Relaxed structures from a DFT study of CH3CHOH adsorbed on Cu(111)

They can include metastable forms and reference structures, such as a clean host or a free molecule. Learned potentials proposed many of the starting structures, and made any amorphous part.

A slab (C2Cu64H5O), relaxed in rev-vdW-DF2 with the first 32 atoms held:
72
Lattice="10.2041 0 0 -5.102 8.837 0 0 0 22.5" pbc="T T F"
Cu 1.276 0.736 6
Cu 3.826 0.736 6
Cu 6.378 0.736 6
Cu 8.929 0.736 6
Cu 0 2.946 6
Cu 2.551 2.946 6
Cu 5.102 2.946 6
Cu 7.653 2.946 6
Cu -1.276 5.155 6
Cu 1.275 5.155 6
Cu 3.826 5.155 6
Cu 6.378 5.155 6
Cu -2.551 7.364 6
Cu 0 7.364 6
Cu 2.551 7.364 6
Cu 5.102 7.364 6
Cu 0 0 8.083
Cu 2.551 0 8.083
Cu 5.102 0 8.083
Cu 7.653 0 8.083
Cu -1.276 2.209 8.083
Cu 1.275 2.209 8.083
Cu 3.826 2.209 8.083
Cu 6.378 2.209 8.083
Cu -2.551 4.418 8.083
Cu 0 4.418 8.083
Cu 2.551 4.418 8.083
Cu 5.102 4.418 8.083
Cu -3.827 6.628 8.083
Cu -1.276 6.628 8.083
Cu 1.276 6.628 8.083
Cu 3.826 6.628 8.083
Cu 2.517 1.485 10.134
Cu 5.071 1.49 10.149
Cu 7.625 1.49 10.148
Cu 3.798 3.702 10.136
Cu 6.35 3.701 10.147
Cu -2.584 5.908 10.139
Cu 5.069 5.913 10.141
Cu -3.863 8.122 10.144
Cu -1.308 8.116 10.143
Cu 1.245 8.119 10.148
Cu 3.797 8.121 10.144
Cu -0.036 1.514 10.175
Cu -1.294 3.691 10.158
Cu 1.228 3.702 10.184
Cu -0.019 5.899 10.168
Cu 2.505 5.9 10.171
Cu 1.246 0.749 12.193
Cu 8.885 0.747 12.206
Cu 3.794 0.751 12.211
Cu 6.339 0.756 12.215
Cu 2.555 2.938 12.159
Cu 5.071 2.965 12.213
Cu 7.599 2.956 12.194
Cu -1.345 5.191 12.171
Cu 3.809 5.173 12.194
Cu 6.333 5.178 12.206
Cu -2.593 7.387 12.205
Cu -0.042 7.402 12.2
Cu 2.521 7.398 12.208
Cu 5.066 7.386 12.21
Cu 1.258 5.2 12.281
Cu -0.053 2.966 12.364
C 0.047 3.569 14.304
O 1.055 4.618 14.417
H 1.925 4.187 14.545
H -0.892 4.077 14.565
H 1.262 1.906 15.023
H -0.488 1.691 15.214
C 0.324 2.432 15.264
H 0.387 2.812 16.301

A slab (C2Cu64H5O), relaxed in rev-vdW-DF2 with the first 32 atoms held:
72
Lattice="10.2041 0 0 -5.102 8.837 0 0 0 22.5" pbc="T T F"
Cu 1.276 0.736 6
Cu 3.826 0.736 6
Cu 6.378 0.736 6
Cu 8.929 0.736 6
Cu 0 2.946 6
Cu 2.551 2.946 6
Cu 5.102 2.946 6
Cu 7.653 2.946 6
Cu -1.276 5.155 6
Cu 1.275 5.155 6
Cu 3.826 5.155 6
Cu 6.378 5.155 6
Cu -2.551 7.364 6
Cu 0 7.364 6
Cu 2.551 7.364 6
Cu 5.102 7.364 6
Cu 0 0 8.083
Cu 2.551 0 8.083
Cu 5.102 0 8.083
Cu 7.653 0 8.083
Cu -1.276 2.209 8.083
Cu 1.275 2.209 8.083
Cu 3.826 2.209 8.083
Cu 6.378 2.209 8.083
Cu -2.551 4.418 8.083
Cu 0 4.418 8.083
Cu 2.551 4.418 8.083
Cu 5.102 4.418 8.083
Cu -3.827 6.628 8.083
Cu -1.276 6.628 8.083
Cu 1.276 6.628 8.083
Cu 3.826 6.628 8.083
Cu -0.027 1.49 10.139
Cu 2.521 1.488 10.145
Cu 5.067 1.487 10.144
Cu 7.621 1.488 10.145
Cu -1.306 3.698 10.136
Cu 3.795 3.699 10.145
Cu 6.345 3.7 10.147
Cu -2.585 5.915 10.133
Cu 5.068 5.911 10.143
Cu -3.853 8.121 10.145
Cu 3.796 8.121 10.139
Cu 1.241 3.72 10.172
Cu -0.024 5.921 10.184
Cu 2.503 5.903 10.17
Cu -1.285 8.105 10.168
Cu 1.226 8.112 10.165
Cu 1.239 0.757 12.208
Cu 3.786 0.764 12.205
Cu 6.34 0.78 12.186
Cu 8.896 0.763 12.204
Cu -0.052 2.952 12.19
Cu 2.52 2.954 12.203
Cu 5.064 2.967 12.211
Cu 7.61 2.963 12.216
Cu -1.363 5.151 12.153
Cu 3.805 5.172 12.199
Cu 6.331 5.175 12.211
Cu -2.599 7.382 12.195
Cu 2.544 7.406 12.17
Cu 5.071 7.388 12.206
Cu 1.252 5.157 12.291
Cu -0.036 7.394 12.375
C 0.212 6.92 14.332
O 0.777 5.569 14.414
H 0.047 4.932 14.547
H 2.144 7.84 14.734
H -0.801 6.897 14.762
H 5.839 0.039 15.067
C 1.112 7.843 15.122
H 1.149 7.53 16.182

A slab (C2Cu64H5O), relaxed in rev-vdW-DF2 with the first 32 atoms held:
72
Lattice="10.2041 0 0 -5.102 8.837 0 0 0 22.5" pbc="T T F"
Cu 1.276 0.736 6
Cu 3.826 0.736 6
Cu 6.378 0.736 6
Cu 8.929 0.736 6
Cu 0 2.946 6
Cu 2.551 2.946 6
Cu 5.102 2.946 6
Cu 7.653 2.946 6
Cu -1.276 5.155 6
Cu 1.275 5.155 6
Cu 3.826 5.155 6
Cu 6.378 5.155 6
Cu -2.551 7.364 6
Cu 0 7.364 6
Cu 2.551 7.364 6
Cu 5.102 7.364 6
Cu 0 0 8.083
Cu 2.551 0 8.083
Cu 5.102 0 8.083
Cu 7.653 0 8.083
Cu -1.276 2.209 8.083
Cu 1.275 2.209 8.083
Cu 3.826 2.209 8.083
Cu 6.378 2.209 8.083
Cu -2.551 4.418 8.083
Cu 0 4.418 8.083
Cu 2.551 4.418 8.083
Cu 5.102 4.418 8.083
Cu -3.827 6.628 8.083
Cu -1.276 6.628 8.083
Cu 1.276 6.628 8.083
Cu 3.826 6.628 8.083
Cu -0.031 1.49 10.149
Cu 2.524 1.49 10.148
Cu 7.619 1.485 10.134
Cu -1.304 3.701 10.136
Cu 1.248 3.701 10.147
Cu -0.033 5.913 10.141
Cu 2.518 5.907 10.139
Cu -3.856 8.119 10.148
Cu -1.304 8.121 10.144
Cu 1.239 8.121 10.144
Cu 3.794 8.116 10.143
Cu 5.066 1.514 10.175
Cu 3.809 3.69 10.158
Cu 6.33 3.702 10.184
Cu -2.597 5.9 10.171
Cu 5.083 5.899 10.168
Cu 3.783 0.747 12.206
Cu 6.349 0.748 12.193
Cu 1.237 0.756 12.215
Cu 8.896 0.75 12.21
Cu 7.658 2.937 12.158
Cu -0.03 2.965 12.213
Cu 2.498 2.956 12.195
Cu -1.293 5.172 12.194
Cu 1.232 5.178 12.206
Cu 3.757 5.191 12.171
Cu -2.58 7.397 12.208
Cu -0.036 7.386 12.209
Cu 2.509 7.386 12.205
Cu 5.061 7.402 12.2
Cu 6.359 5.199 12.281
Cu 5.051 2.964 12.365
C 5.163 3.557 14.307
O 6.159 4.617 14.417
H 7.034 4.195 14.546
H 4.22 4.055 14.574
H 6.401 1.908 15.015
H 4.655 1.671 15.214
C 5.457 2.421 15.262
H 5.521 2.799 16.3

A slab (C2Cu64H5O), relaxed in rev-vdW-DF2 with the first 32 atoms held:
72
Lattice="10.2041 0 0 -5.102 8.837 0 0 0 22.5" pbc="T T F"
Cu 1.276 0.736 6
Cu 3.826 0.736 6
Cu 6.378 0.736 6
Cu 8.929 0.736 6
Cu 0 2.946 6
Cu 2.551 2.946 6
Cu 5.102 2.946 6
Cu 7.653 2.946 6
Cu -1.276 5.155 6
Cu 1.275 5.155 6
Cu 3.826 5.155 6
Cu 6.378 5.155 6
Cu -2.551 7.364 6
Cu 0 7.364 6
Cu 2.551 7.364 6
Cu 5.102 7.364 6
Cu 0 0 8.083
Cu 2.551 0 8.083
Cu 5.102 0 8.083
Cu 7.653 0 8.083
Cu -1.276 2.209 8.083
Cu 1.275 2.209 8.083
Cu 3.826 2.209 8.083
Cu 6.378 2.209 8.083
Cu -2.551 4.418 8.083
Cu 0 4.418 8.083
Cu 2.551 4.418 8.083
Cu 5.102 4.418 8.083
Cu -3.827 6.628 8.083
Cu -1.276 6.628 8.083
Cu 1.276 6.628 8.083
Cu 3.826 6.628 8.083
Cu -0.029 1.493 10.142
Cu 2.516 1.494 10.144
Cu 5.069 1.49 10.146
Cu 7.622 1.489 10.145
Cu -1.304 3.695 10.136
Cu 3.79 3.698 10.144
Cu 6.345 3.699 10.15
Cu -2.585 5.911 10.137
Cu 5.067 5.91 10.147
Cu -3.857 8.123 10.14
Cu 3.796 8.117 10.139
Cu 1.241 3.725 10.173
Cu -0.017 5.913 10.187
Cu 2.506 5.899 10.155
Cu -1.294 8.107 10.172
Cu 1.231 8.108 10.169
Cu 1.235 0.759 12.208
Cu 3.778 0.77 12.203
Cu 6.344 0.772 12.199
Cu 8.894 0.757 12.209
Cu -0.049 2.954 12.192
Cu 2.515 2.96 12.203
Cu 5.063 2.965 12.211
Cu 7.609 2.959 12.213
Cu -1.354 5.146 12.159
Cu 3.804 5.167 12.191
Cu 6.333 5.175 12.215
Cu -2.61 7.38 12.193
Cu 2.547 7.4 12.169
Cu 5.069 7.387 12.207
Cu -0.053 7.409 12.29
Cu 1.253 5.174 12.365
C 1.136 5.761 14.307
O 0.137 6.818 14.429
H 2.08 6.26 14.567
H -0.736 6.392 14.551
H -0.086 4.096 15.008
H 1.662 3.881 15.216
C 0.85 4.621 15.26
H 0.775 4.999 16.297
